Relaxed point defects in NaNbO2 (P63/mmc)

Each is one defect in a periodic cell, named by the atoms that it adds and removes. Nearby atoms may have rearranged, and its site needn't be the most stable one. Unless it was free, the lattice is the bulk crystal's, which may come from another functional.

O in place of one Nb atom (Na24Nb23O49, charge -2, atomic moments summing to 0.8 μB), loosely relaxed in r2SCAN:
96
Lattice="8.871 5.1217 0 0 10.2434 0 0 0 11.5066" pbc="T T T"
Na 0 5.175 0
Na 5.805 5.057 0.052
Na 3.065 10.18 0.051
O 2.956 6.826 1.549
O 5.915 11.948 1.549
O 0 1.702 1.554
O 4.407 4.249 1.56
O 1.472 4.263 1.555
O 7.39 4.271 1.56
O 0 6.839 1.556
O 5.912 6.82 1.562
O 1.481 9.393 1.56
O 4.464 9.37 1.56
O 7.399 9.385 1.556
O 2.958 11.942 1.562
Nb 2.941 3.401 2.877
Nb 1.474 5.976 2.877
Nb 4.426 5.969 2.877
Nb 7.392 5.968 2.877
Nb 2.958 8.532 2.877
Nb 5.926 8.523 2.877
Nb 8.87 8.53 2.877
Nb 1.475 11.091 2.877
Nb 4.441 11.09 2.877
Nb 7.394 11.098 2.877
Nb 5.909 13.653 2.877
Nb 8.869 13.671 2.877
O 0 1.702 4.2
O 4.407 4.248 4.193
O 1.472 4.263 4.198
O 7.39 4.271 4.194
O 0 6.839 4.197
O 2.956 6.826 4.204
O 5.912 6.82 4.191
O 1.481 9.393 4.194
O 4.464 9.37 4.194
O 7.399 9.385 4.198
O 2.958 11.942 4.191
O 5.915 11.948 4.204
Na 5.805 5.057 5.702
Na 3.065 10.18 5.702
Na 2.904 5.111 5.778
Na 0.001 5.175 5.753
Na 4.481 7.648 5.789
Na 1.478 7.738 5.778
Na 7.425 7.666 5.849
Na 5.969 10.233 5.778
Na 4.392 12.769 5.789
Na 7.394 12.861 5.778
Na 1.446 2.545 5.851
Na 8.87 5.292 6.065
O 6.992 5.946 7.195
O 1.876 11.067 7.197
O 2.912 3.41 7.315
O 5.865 3.411 7.308
O 1.462 6.019 7.308
O 4.328 5.962 7.317
O 0 8.523 7.27
O 3.005 8.534 7.306
O 5.965 8.53 7.32
O 8.869 8.697 7.299
O 4.542 11.08 7.316
O 7.409 11.145 7.307
Nb 4.372 4.249 8.63
Nb 1.406 4.304 8.63
Nb 7.332 4.374 8.63
O 8.87 5.537 8.63
Nb 5.85 6.758 8.63
Nb 0.002 6.908 8.63
Nb 2.921 6.859 8.63
Nb 4.499 9.372 8.63
Nb 7.467 9.434 8.63
Nb 1.538 9.495 8.63
Nb 3.014 11.885 8.63
Nb 5.945 11.975 8.63
O 2.912 3.41 9.944
O 4.328 5.962 9.943
O 5.966 8.53 9.94
O 4.542 11.08 9.944
O 5.865 3.411 9.952
O 1.463 6.019 9.952
O 0 8.523 9.99
O 3.005 8.534 9.954
O 8.869 8.697 9.961
O 7.409 11.145 9.953
O 6.992 5.946 10.065
O 1.877 11.067 10.063
Na 8.87 5.292 11.194
Na 1.446 2.545 11.409
Na 7.425 7.666 11.411
Na 2.904 5.111 11.482
Na 4.481 7.648 11.471
Na 1.478 7.738 11.482
Na 5.969 10.233 11.482
Na 4.392 12.768 11.471
Na 7.393 12.861 11.483

One Na vacancy (Na45Nb46O92, charge -1), relaxed in r2SCAN:
183
Lattice="11.828 5.1217 0 -2.957 5.1217 -11.5066 -4.4355 12.8042 0" pbc="T T T"
Na 0.012 20.496 -11.505
O 2.957 6.831 -9.956
O -1.481 9.377 -9.953
O 1.482 9.388 -9.958
O 4.446 9.394 -9.951
O -2.96 11.949 -9.961
O -0.001 11.947 -9.96
O 2.959 11.951 -9.956
O -4.445 14.519 -9.954
O -1.479 14.513 -9.96
O 1.48 14.511 -9.958
O 4.435 14.509 -9.955
O 7.393 14.499 -9.952
O -2.967 17.076 -9.953
O 0.001 17.075 -9.96
O 2.959 17.073 -9.957
O 5.912 17.071 -9.959
O 1.486 19.642 -9.951
O -2.957 6.839 -9.896
O -0.003 6.827 -9.946
O 7.383 9.386 -9.895
O 5.919 11.948 -9.945
O -5.905 17.068 -9.897
O 4.434 19.639 -9.946
Nb -1.484 5.972 -8.619
Nb 1.476 5.973 -8.63
Nb -2.957 8.535 -8.618
Nb -0.002 8.535 -8.63
Nb 2.959 8.535 -8.632
Nb 5.914 8.537 -8.618
Nb -4.435 11.096 -8.634
Nb -1.481 11.094 -8.635
Nb 1.479 11.094 -8.635
Nb 4.439 11.094 -8.629
Nb 7.399 11.094 -8.618
Nb -2.959 13.661 -8.636
Nb 0.002 13.657 -8.636
Nb 2.959 13.656 -8.633
Nb 5.917 13.656 -8.629
Nb -4.436 16.218 -8.62
Nb -1.48 16.219 -8.635
Nb 1.48 16.22 -8.635
Nb 4.437 16.219 -8.633
Nb 0 18.782 -8.633
Nb 2.956 18.783 -8.63
Nb 5.913 18.783 -8.631
Nb 4.435 21.347 -8.619
O -1.474 4.267 -7.29
O -2.956 6.833 -7.288
O 0.005 6.831 -7.301
O 2.957 6.829 -7.307
O 5.91 6.824 -7.301
O -1.474 9.395 -7.302
O 1.479 9.392 -7.308
O 4.429 9.391 -7.3
O 7.389 9.389 -7.288
O -2.957 11.953 -7.313
O 0 11.951 -7.312
O 2.955 11.95 -7.308
O 5.91 11.952 -7.3
O -4.433 14.505 -7.305
O -1.476 14.51 -7.313
O 1.478 14.511 -7.31
O 4.433 14.511 -7.307
O 7.389 14.516 -7.302
O -2.949 17.071 -7.303
O 0.001 17.071 -7.311
O 2.955 17.07 -7.308
O 5.912 17.072 -7.31
O 4.434 19.63 -7.302
Na -1.478 2.561 -5.753
Na 0.006 5.122 -5.752
Na 2.96 5.124 -5.754
Na -1.474 7.682 -5.75
Na 1.48 7.687 -5.753
Na 4.433 7.685 -5.751
Na 7.39 7.685 -5.751
Na -2.955 10.246 -5.758
Na 0.003 10.247 -5.753
Na 2.955 10.245 -5.751
Na -4.438 12.804 -5.758
Na -1.476 12.804 -5.759
Na 1.48 12.802 -5.755
Na 4.433 12.8 -5.753
Na -2.954 15.363 -5.756
Na 0.003 15.362 -5.756
Na 2.956 15.36 -5.753
Na 5.91 15.365 -5.756
Na 1.476 17.924 -5.752
Na 4.43 17.926 -5.755
Na 5.912 10.243 -5.748
Na 8.874 10.244 -5.748
Na 7.391 12.801 -5.749
O 0.002 3.417 -4.205
O -1.477 5.976 -4.197
O 1.48 5.977 -4.199
O 4.435 5.976 -4.196
O 7.385 5.976 -4.203
O -2.953 8.531 -4.204
O 0.003 8.536 -4.199
O 2.958 8.536 -4.196
O 5.912 8.538 -4.193
O 8.869 8.542 -4.202
O -1.475 11.096 -4.206
O 1.481 11.097 -4.199
O 4.436 11.096 -4.194
O 7.393 11.095 -4.193
O -2.953 13.658 -4.218
O 0.007 13.656 -4.207
O 2.957 13.656 -4.198
O 5.91 13.652 -4.204
O -1.474 16.223 -4.206
O 1.479 16.218 -4.199
O 4.431 16.216 -4.205
O 7.392 16.215 -4.218
O 5.91 18.781 -4.217
Nb 0.001 1.7 -2.888
Nb -1.477 4.264 -2.875
Nb 1.48 4.264 -2.877
Nb 4.436 4.265 -2.874
Nb -0.001 6.828 -2.873
Nb 2.956 6.827 -2.871
Nb 5.916 6.829 -2.872
Nb 8.872 6.829 -2.887
Nb -1.481 9.392 -2.878
Nb 1.477 9.391 -2.874
Nb 4.434 9.391 -2.87
Nb 7.395 9.387 -2.87
Nb -2.963 11.954 -2.889
Nb -0.003 11.953 -2.877
Nb 2.957 11.953 -2.871
Nb 5.916 11.953 -2.872
Nb 8.871 11.951 -2.872
Nb -1.478 14.51 -2.889
Nb 1.477 14.512 -2.875
Nb 4.438 14.513 -2.876
Nb 7.393 14.512 -2.888
Nb 2.96 17.074 -2.876
Nb 5.919 17.075 -2.887
O 0.002 3.408 -1.56
O 2.95 3.405 -1.555
O 7.403 5.972 -1.553
O 10.341 5.98 -1.61
O -2.957 8.548 -1.555
O 0.001 8.539 -1.551
O 8.881 8.528 -1.553
O -1.483 11.1 -1.561
O -2.947 13.662 -1.611
O -0.01 13.654 -1.555
O 5.917 13.67 -1.553
O 1.478 16.216 -1.55
O 4.439 16.221 -1.56
O 7.393 16.208 -1.611
O -1.476 5.977 -1.548
O 1.477 5.974 -1.549
O 4.435 5.972 -1.546
O 2.956 8.536 -1.548
O 5.915 8.535 -1.546
O 1.477 11.096 -1.55
O 4.437 11.1 -1.546
O 7.396 11.099 -1.546
O 2.954 13.659 -1.549
Na 1.419 2.455 0
Na 4.424 2.551 -0.001
Na -0.003 5.099 0.001
Na 2.947 5.1 0
Na 5.934 5.12 0.001
Na 8.991 5.121 0.001
Na 10.41 7.577 0
Na -1.486 7.7 0
Na 1.474 7.683 0
Na 4.433 7.679 0.001
Na 7.411 7.674 0
Na 2.96 10.247 -0.001
Na 5.919 10.242 0
Na 8.879 10.226 0.001
Na -3.017 10.349 -0.001
Na -0.019 10.252 0.001
Na -1.599 12.805 -0.001
Na 1.459 12.806 -0.001
Na 4.446 12.826 0
Na 7.396 12.827 -0.001
Na 5.974 15.47 0
